Relaxed structures from a DFT study of SiH2N(C(CH3)(NCH(CH3)2))(CH(CH3)2) adsorbed on Ni/Si-terminated NiSi(111)

They can include metastable forms and reference structures, such as a clean host or a free molecule. Learned potentials proposed many of the starting structures, and made any amorphous part.

A slab (C8H19N2Ni56Si65), relaxed in rev-vdW-DF2 with the first 68 atoms held:
150
Lattice="12.7812 0 0 -2.3901 12.0786 0 0 0 27.5" pbc="T T F"
Si 12.391 1.375 6
Si 5.402 4.395 6
Si 11.195 7.415 6
Si 4.207 10.434 6
Ni 7.761 0.351 6.214
Ni 0.773 3.371 6.214
Ni 6.566 6.391 6.214
Ni -0.422 9.41 6.214
Si 2.795 2.331 6.349
Si 8.588 5.351 6.349
Si 1.6 8.37 6.349
Si 7.393 11.39 6.349
Si 8.068 2.721 6.425
Si 1.08 5.741 6.425
Si 6.873 8.76 6.425
Si -0.115 11.78 6.425
Ni 10.09 1.681 6.56
Ni 3.102 4.701 6.56
Ni 8.895 7.721 6.56
Ni 1.907 10.74 6.56
Si 5.46 0.657 6.774
Si 11.253 3.677 6.774
Si 4.265 6.697 6.774
Si 10.058 9.716 6.774
Ni 4.741 2.824 7.511
Ni 10.534 5.844 7.511
Ni 3.546 8.863 7.511
Ni 9.339 11.883 7.511
Ni 1.213 1.257 7.78
Ni 7.007 4.277 7.78
Ni 0.018 7.296 7.78
Ni 5.811 10.316 7.78
Si 7.483 0.404 8.517
Si 0.494 3.424 8.517
Si 6.288 6.443 8.517
Si -0.701 9.463 8.517
Ni 8.646 2.4 8.731
Ni 1.658 5.42 8.731
Ni 7.451 8.439 8.731
Ni 0.463 11.459 8.731
Si 10.668 1.36 8.866
Si 3.16 1.75 8.942
Si 3.68 4.379 8.866
Si 8.953 4.77 8.942
Si 9.473 7.399 8.866
Si 1.965 7.789 8.942
Si 2.485 10.419 8.866
Si 7.758 10.809 8.942
Ni 5.182 0.71 9.077
Ni 10.975 3.73 9.077
Ni 3.987 6.749 9.077
Ni 9.78 9.769 9.077
Si 6.345 2.706 9.291
Si -0.643 5.725 9.291
Si 5.15 8.745 9.291
Si -1.838 11.765 9.291
Ni -0.167 1.853 10.028
Ni 5.627 4.873 10.028
Ni -1.362 7.892 10.028
Ni 4.432 10.912 10.028
Ni 9.087 0.286 10.296
Ni 2.099 3.305 10.296
Ni 7.892 6.325 10.296
Ni 0.903 9.345 10.296
Si 8.368 2.453 11.033
Si 1.38 5.472 11.033
Si 7.173 8.492 11.033
Si 0.185 11.512 11.033
Ni 3.726 1.442 11.232
Ni 9.531 4.437 11.233
Ni 2.529 7.458 11.214
Ni 8.326 10.487 11.237
Si 5.73 0.361 11.416
Si 11.569 3.391 11.429
Si 4.54 6.404 11.416
Si 10.335 9.417 11.417
Si 11.011 0.789 11.454
Si 4.029 3.813 11.465
Si 9.823 6.809 11.485
Si 2.825 9.831 11.5
Ni 6.047 2.746 11.572
Ni -0.932 5.758 11.577
Ni 4.851 8.784 11.573
Ni -2.139 11.807 11.566
Si 1.435 1.724 11.785
Si 7.238 4.743 11.788
Si 0.241 7.767 11.789
Si 6.034 10.781 11.791
Ni 7.686 0.878 12.519
Ni 6.484 6.924 12.53
Ni -0.508 9.956 12.552
Ni 0.716 3.918 12.652
Ni 9.939 2.327 12.857
Ni 2.948 5.357 12.868
Ni 8.73 8.363 12.854
Ni 1.743 11.398 12.868
Si 3.427 1.402 13.593
Si 9.203 4.383 13.629
Si 2.209 7.429 13.594
Si 7.983 10.406 13.636
Ni 11.458 0.44 13.673
Ni 4.514 3.467 13.683
Ni 10.277 6.503 13.721
Ni 3.305 9.527 13.733
Si 6.45 2.33 13.91
Si -0.586 5.389 13.93
Si 5.226 8.365 13.94
Si -1.83 11.36 13.877
Ni 1.062 1.609 14.041
Si 11.884 2.823 14.007
Ni 6.842 4.611 13.98
Si 4.91 5.846 14.009
Ni -0.158 7.668 13.976
Si 10.678 8.861 14.026
Ni 5.639 10.65 13.985
Si 3.716 11.901 14.023
Si 9.252 0.501 14.245
Si 8.057 6.544 14.25
Si 1.081 9.586 14.267
Si 2.331 3.583 14.354
H 1.279 5.64 15.617
Si 1.674 1.054 16.105
N 2.366 4.001 16.184
H -0.256 11.718 16.343
H 3.577 6.428 16.492
H 4.316 0.262 16.62
C 1.706 5.288 16.571
H 5.768 2.427 16.654
N 3.148 1.926 16.829
H 2.115 7.382 16.805
C 2.619 6.429 17.035
C 3.04 3.24 17.067
H -0.157 4.284 17.073
H 0.652 1.331 17.176
H 6.378 0.934 17.387
C 4.23 1.054 17.386
C 5.608 1.715 17.477
C 0.521 5.037 17.503
H -0.044 5.973 17.628
H 4.493 4.504 18.025
H 2.824 6.418 18.114
C 3.645 3.857 18.295
H 5.778 2.235 18.429
H 0.832 4.692 18.501
H 0.476 11.915 18.584
C 3.82 0.371 18.694
H 2.901 4.481 18.801
H 3.978 3.095 19
H 2.2 11.718 18.977
H 3.719 1.092 19.519

A slab (C8H19N2Ni56Si65), relaxed in rev-vdW-DF2 with the first 68 atoms held:
150
Lattice="12.7812 0 0 -2.3901 12.0786 0 0 0 27.5" pbc="T T F"
Si 12.391 1.375 6
Si 5.402 4.395 6
Si 11.195 7.415 6
Si 4.207 10.434 6
Ni 7.761 0.351 6.214
Ni 0.773 3.371 6.214
Ni 6.566 6.391 6.214
Ni -0.422 9.41 6.214
Si 2.795 2.331 6.349
Si 8.588 5.351 6.349
Si 1.6 8.37 6.349
Si 7.393 11.39 6.349
Si 8.068 2.721 6.425
Si 1.08 5.741 6.425
Si 6.873 8.76 6.425
Si -0.115 11.78 6.425
Ni 10.09 1.681 6.56
Ni 3.102 4.701 6.56
Ni 8.895 7.721 6.56
Ni 1.907 10.74 6.56
Si 5.46 0.657 6.774
Si 11.253 3.677 6.774
Si 4.265 6.697 6.774
Si 10.058 9.716 6.774
Ni 4.741 2.824 7.511
Ni 10.534 5.844 7.511
Ni 3.546 8.863 7.511
Ni 9.339 11.883 7.511
Ni 1.213 1.257 7.78
Ni 7.007 4.277 7.78
Ni 0.018 7.296 7.78
Ni 5.811 10.316 7.78
Si 7.483 0.404 8.517
Si 0.494 3.424 8.517
Si 6.288 6.443 8.517
Si -0.701 9.463 8.517
Ni 8.646 2.4 8.731
Ni 1.658 5.42 8.731
Ni 7.451 8.439 8.731
Ni 0.463 11.459 8.731
Si 10.668 1.36 8.866
Si 3.16 1.75 8.942
Si 3.68 4.379 8.866
Si 8.953 4.77 8.942
Si 9.473 7.399 8.866
Si 1.965 7.789 8.942
Si 2.485 10.419 8.866
Si 7.758 10.809 8.942
Ni 5.182 0.71 9.077
Ni 10.975 3.73 9.077
Ni 3.987 6.749 9.077
Ni 9.78 9.769 9.077
Si 6.345 2.706 9.291
Si -0.643 5.725 9.291
Si 5.15 8.745 9.291
Si -1.838 11.765 9.291
Ni -0.167 1.853 10.028
Ni 5.627 4.873 10.028
Ni -1.362 7.892 10.028
Ni 4.432 10.912 10.028
Ni 9.087 0.286 10.296
Ni 2.099 3.305 10.296
Ni 7.892 6.325 10.296
Ni 0.903 9.345 10.296
Si 8.368 2.453 11.033
Si 1.38 5.472 11.033
Si 7.173 8.492 11.033
Si 0.185 11.512 11.033
Ni 3.719 1.443 11.248
Ni 9.53 4.438 11.23
Ni 2.531 7.457 11.204
Ni 8.324 10.489 11.239
Si 5.732 0.367 11.416
Si 11.013 0.789 11.449
Si 11.568 3.398 11.411
Si 4.544 6.406 11.406
Si 10.329 9.412 11.415
Si 4.029 3.807 11.475
Si 9.824 6.807 11.489
Si 2.826 9.834 11.493
Ni 6.05 2.746 11.584
Ni -0.928 5.758 11.585
Ni 4.851 8.786 11.569
Ni -2.144 11.794 11.551
Si 1.425 1.725 11.807
Si 7.239 4.743 11.789
Si 0.245 7.765 11.786
Si 6.033 10.783 11.793
Ni 7.681 0.885 12.532
Ni 6.491 6.925 12.526
Ni -0.507 9.949 12.53
Ni 0.707 3.935 12.646
Ni 9.933 2.326 12.847
Ni 2.948 5.359 12.862
Ni 8.733 8.364 12.859
Ni 1.745 11.405 12.861
Si 3.383 1.401 13.625
Si 9.202 4.388 13.624
Si 2.221 7.434 13.571
Si 7.994 10.407 13.639
Ni 11.478 0.432 13.656
Ni 4.496 3.465 13.703
Ni 10.281 6.507 13.726
Ni 3.314 9.531 13.723
Si 5.241 8.375 13.93
Si -1.739 11.419 13.873
Si 6.423 2.326 13.952
Si 11.869 2.836 13.965
Ni 6.842 4.608 13.981
Si -0.58 5.393 13.959
Si 4.917 5.847 13.977
Ni -0.159 7.671 13.973
Si 10.683 8.888 14.021
Ni 5.645 10.658 13.986
Si 3.716 11.899 14.022
Ni 1.051 1.663 14.076
Si 9.271 0.5 14.236
Si 1.088 9.574 14.238
Si 8.06 6.544 14.256
Si 2.307 3.639 14.382
H 1.458 5.902 15.646
H 1.654 12.034 16.13
N 2.367 4.149 16.188
Si 0.959 1.621 16.293
H 3.969 6.383 16.42
C 1.936 5.536 16.568
H 2.662 7.566 16.599
H 0.677 0.296 16.933
C 3.012 6.573 16.927
H 0.219 11.301 16.899
H 0.074 2.582 17.033
N 2.586 2.04 17.108
C 2.938 3.321 17.104
C 1.165 11.825 17.093
H 0.003 4.854 17.318
H 4.971 3.755 17.523
C 0.849 5.476 17.64
H 1.819 11.146 17.661
H 0.476 6.494 17.834
C 3.352 1.032 17.89
C 3.996 3.828 18.039
H 3.189 6.644 18.011
H 4.352 1.454 18.067
H 3.844 4.882 18.269
H 1.242 5.071 18.588
H 4.046 3.265 18.976
H 1.672 0.327 19.079
C 2.665 0.773 19.233
H 3.267 0.073 19.83
H 2.538 1.701 19.81

A slab (C8H19N2Ni56Si65), relaxed in rev-vdW-DF2 with the first 68 atoms held:
150
Lattice="12.7812 0 0 -2.3901 12.0786 0 0 0 27.5" pbc="T T F"
Si 12.391 1.375 6
Si 5.402 4.395 6
Si 11.195 7.415 6
Si 4.207 10.434 6
Ni 7.761 0.351 6.214
Ni 0.773 3.371 6.214
Ni 6.566 6.391 6.214
Ni -0.422 9.41 6.214
Si 2.795 2.331 6.349
Si 8.588 5.351 6.349
Si 1.6 8.37 6.349
Si 7.393 11.39 6.349
Si 8.068 2.721 6.425
Si 1.08 5.741 6.425
Si 6.873 8.76 6.425
Si -0.115 11.78 6.425
Ni 10.09 1.681 6.56
Ni 3.102 4.701 6.56
Ni 8.895 7.721 6.56
Ni 1.907 10.74 6.56
Si 5.46 0.657 6.774
Si 11.253 3.677 6.774
Si 4.265 6.697 6.774
Si 10.058 9.716 6.774
Ni 4.741 2.824 7.511
Ni 10.534 5.844 7.511
Ni 3.546 8.863 7.511
Ni 9.339 11.883 7.511
Ni 1.213 1.257 7.78
Ni 7.007 4.277 7.78
Ni 0.018 7.296 7.78
Ni 5.811 10.316 7.78
Si 7.483 0.404 8.517
Si 0.494 3.424 8.517
Si 6.288 6.443 8.517
Si -0.701 9.463 8.517
Ni 8.646 2.4 8.731
Ni 1.658 5.42 8.731
Ni 7.451 8.439 8.731
Ni 0.463 11.459 8.731
Si 10.668 1.36 8.866
Si 3.16 1.75 8.942
Si 3.68 4.379 8.866
Si 8.953 4.77 8.942
Si 9.473 7.399 8.866
Si 1.965 7.789 8.942
Si 2.485 10.419 8.866
Si 7.758 10.809 8.942
Ni 5.182 0.71 9.077
Ni 10.975 3.73 9.077
Ni 3.987 6.749 9.077
Ni 9.78 9.769 9.077
Si 6.345 2.706 9.291
Si -0.643 5.725 9.291
Si 5.15 8.745 9.291
Si -1.838 11.765 9.291
Ni -0.167 1.853 10.028
Ni 5.627 4.873 10.028
Ni -1.362 7.892 10.028
Ni 4.432 10.912 10.028
Ni 9.087 0.286 10.296
Ni 2.099 3.305 10.296
Ni 7.892 6.325 10.296
Ni 0.903 9.345 10.296
Si 8.368 2.453 11.033
Si 1.38 5.472 11.033
Si 7.173 8.492 11.033
Si 0.185 11.512 11.033
Ni 3.727 1.43 11.24
Ni 2.541 7.458 11.23
Ni 8.323 10.476 11.205
Ni 9.511 4.463 11.252
Si 5.733 0.355 11.415
Si 11.524 3.388 11.414
Si 4.026 3.809 11.445
Si 4.58 6.418 11.407
Si 10.334 9.423 11.409
Si 11.006 0.774 11.501
Si 9.819 6.828 11.482
Si 2.836 9.827 11.489
Ni 6.041 2.736 11.554
Ni -0.941 5.768 11.583
Ni 4.865 8.779 11.584
Ni -2.139 11.805 11.57
Si 1.436 1.722 11.792
Si 7.22 4.745 11.8
Si 0.25 7.764 11.788
Si 6.037 10.786 11.788
Ni 7.68 0.889 12.531
Ni 0.697 3.903 12.525
Ni -0.5 9.945 12.528
Ni 6.499 6.957 12.644
Ni 2.942 5.344 12.845
Ni 9.927 2.348 12.871
Ni 8.737 8.378 12.873
Ni 1.746 11.382 12.857
Si 3.396 1.345 13.639
Ni 4.488 3.446 13.646
Si 9.169 4.416 13.634
Si 2.211 7.407 13.624
Si 8.014 10.468 13.57
Ni 11.496 0.478 13.732
Ni 10.281 6.485 13.716
Ni 3.297 9.525 13.725
Si 6.448 2.357 13.878
Si -0.566 5.347 13.94
Si -1.752 11.394 13.934
Ni 1.05 1.597 13.986
Si 11.908 2.841 14.005
Si 4.873 5.861 13.953
Ni -0.148 7.629 13.979
Si 5.226 8.421 13.957
Si 10.707 8.867 13.977
Ni 5.639 10.699 13.978
Si 3.696 11.908 14.02
Ni 6.828 4.678 14.059
Si 2.284 3.519 14.235
Si 9.268 0.532 14.268
Si 1.074 9.564 14.255
Si 8.091 6.633 14.396
H 7.454 8.958 15.581
H 10.391 3.51 16.247
N 8.115 7.134 16.23
Si 6.594 4.712 16.264
H 9.892 9.23 16.511
C 7.793 8.564 16.551
H 8.686 10.512 16.699
H 8.253 2.239 16.753
H 6.091 3.457 16.893
H 5.784 5.797 16.914
C 8.938 9.483 16.999
N 8.212 5.006 17.141
H 5.729 8.109 17.087
H 10.919 4.892 17.226
C 8.575 6.293 17.185
C 10.431 3.909 17.274
C 6.594 8.651 17.495
H 6.309 9.708 17.612
C 8.389 2.577 17.794
H 11.062 3.236 17.873
C 9.018 3.966 17.855
H 10.342 7.307 17.868
H 9.09 9.486 18.087
H 9.079 1.871 18.279
H 7.423 2.523 18.31
C 9.453 6.817 18.288
H 6.819 8.244 18.494
H 9.063 4.253 18.92
H 8.902 7.57 18.867
H 9.77 6.032 18.977

A slab (C8H19N2Ni56Si65), relaxed in rev-vdW-DF2 with the first 68 atoms held:
150
Lattice="12.7812 0 0 -2.3901 12.0786 0 0 0 27.5" pbc="T T F"
Si 12.391 1.375 6
Si 5.402 4.395 6
Si 11.195 7.415 6
Si 4.207 10.434 6
Ni 7.761 0.351 6.214
Ni 0.773 3.371 6.214
Ni 6.566 6.391 6.214
Ni -0.422 9.41 6.214
Si 2.795 2.331 6.349
Si 8.588 5.351 6.349
Si 1.6 8.37 6.349
Si 7.393 11.39 6.349
Si 8.068 2.721 6.425
Si 1.08 5.741 6.425
Si 6.873 8.76 6.425
Si -0.115 11.78 6.425
Ni 10.09 1.681 6.56
Ni 3.102 4.701 6.56
Ni 8.895 7.721 6.56
Ni 1.907 10.74 6.56
Si 5.46 0.657 6.774
Si 11.253 3.677 6.774
Si 4.265 6.697 6.774
Si 10.058 9.716 6.774
Ni 4.741 2.824 7.511
Ni 10.534 5.844 7.511
Ni 3.546 8.863 7.511
Ni 9.339 11.883 7.511
Ni 1.213 1.257 7.78
Ni 7.007 4.277 7.78
Ni 0.018 7.296 7.78
Ni 5.811 10.316 7.78
Si 7.483 0.404 8.517
Si 0.494 3.424 8.517
Si 6.288 6.443 8.517
Si -0.701 9.463 8.517
Ni 8.646 2.4 8.731
Ni 1.658 5.42 8.731
Ni 7.451 8.439 8.731
Ni 0.463 11.459 8.731
Si 10.668 1.36 8.866
Si 3.16 1.75 8.942
Si 3.68 4.379 8.866
Si 8.953 4.77 8.942
Si 9.473 7.399 8.866
Si 1.965 7.789 8.942
Si 2.485 10.419 8.866
Si 7.758 10.809 8.942
Ni 5.182 0.71 9.077
Ni 10.975 3.73 9.077
Ni 3.987 6.749 9.077
Ni 9.78 9.769 9.077
Si 6.345 2.706 9.291
Si -0.643 5.725 9.291
Si 5.15 8.745 9.291
Si -1.838 11.765 9.291
Ni -0.167 1.853 10.028
Ni 5.627 4.873 10.028
Ni -1.362 7.892 10.028
Ni 4.432 10.912 10.028
Ni 9.087 0.286 10.296
Ni 2.099 3.305 10.296
Ni 7.892 6.325 10.296
Ni 0.903 9.345 10.296
Si 8.368 2.453 11.033
Si 1.38 5.472 11.033
Si 7.173 8.492 11.033
Si 0.185 11.512 11.033
Ni 3.727 1.43 11.24
Ni 2.542 7.458 11.23
Ni 8.323 10.476 11.206
Ni 9.511 4.463 11.251
Si 5.734 0.355 11.415
Si 11.524 3.388 11.414
Si 4.026 3.809 11.445
Si 4.58 6.419 11.407
Si 10.334 9.424 11.408
Si 11.006 0.774 11.501
Si 9.82 6.828 11.481
Si 2.836 9.826 11.489
Ni 6.041 2.736 11.554
Ni -0.941 5.768 11.583
Ni 4.865 8.779 11.585
Ni -2.139 11.805 11.57
Si 1.437 1.722 11.792
Si 7.22 4.745 11.8
Si 0.25 7.763 11.788
Si 6.037 10.787 11.789
Ni 7.68 0.888 12.531
Ni 0.698 3.903 12.525
Ni -0.499 9.945 12.528
Ni 6.499 6.957 12.644
Ni 2.943 5.344 12.844
Ni 9.927 2.348 12.87
Ni 8.737 8.379 12.872
Ni 1.746 11.382 12.858
Si 3.397 1.345 13.639
Ni 4.49 3.446 13.646
Si 9.17 4.417 13.631
Si 2.213 7.408 13.623
Si 8.014 10.469 13.572
Ni 11.496 0.478 13.732
Ni 10.284 6.485 13.713
Ni 3.299 9.525 13.725
Si 6.451 2.358 13.879
Si -0.565 5.347 13.941
Si -1.751 11.395 13.933
Ni 1.051 1.597 13.986
Si 11.909 2.841 14.004
Si 4.874 5.862 13.952
Ni -0.147 7.629 13.98
Si 5.229 8.421 13.959
Si 10.708 8.867 13.973
Ni 5.641 10.699 13.979
Si 3.697 11.907 14.019
Ni 6.829 4.679 14.06
Si 2.286 3.519 14.235
Si 9.268 0.534 14.271
Si 1.076 9.564 14.255
Si 8.092 6.634 14.394
H 7.462 8.958 15.598
H 10.29 3.397 16.216
N 8.125 7.126 16.225
Si 6.583 4.725 16.263
H 9.918 9.218 16.491
C 7.818 8.556 16.56
H 8.719 10.501 16.707
H 8.145 2.205 16.844
H 6.062 3.478 16.892
H 5.785 5.82 16.908
C 8.973 9.469 16.995
H 10.905 4.782 17.14
N 8.203 5 17.145
H 5.761 8.109 17.132
C 10.382 3.82 17.229
C 8.598 6.278 17.171
C 6.638 8.639 17.528
H 6.364 9.696 17.667
H 11.008 3.138 17.824
H 10.399 7.276 17.77
C 8.311 2.583 17.866
C 8.995 3.947 17.858
H 9.141 9.463 18.081
C 9.53 6.788 18.234
H 8.982 1.874 18.372
H 7.353 2.591 18.399
H 6.883 8.217 18.516
H 9.014 7.54 18.845
H 9.088 4.264 18.911
H 9.881 5.998 18.901
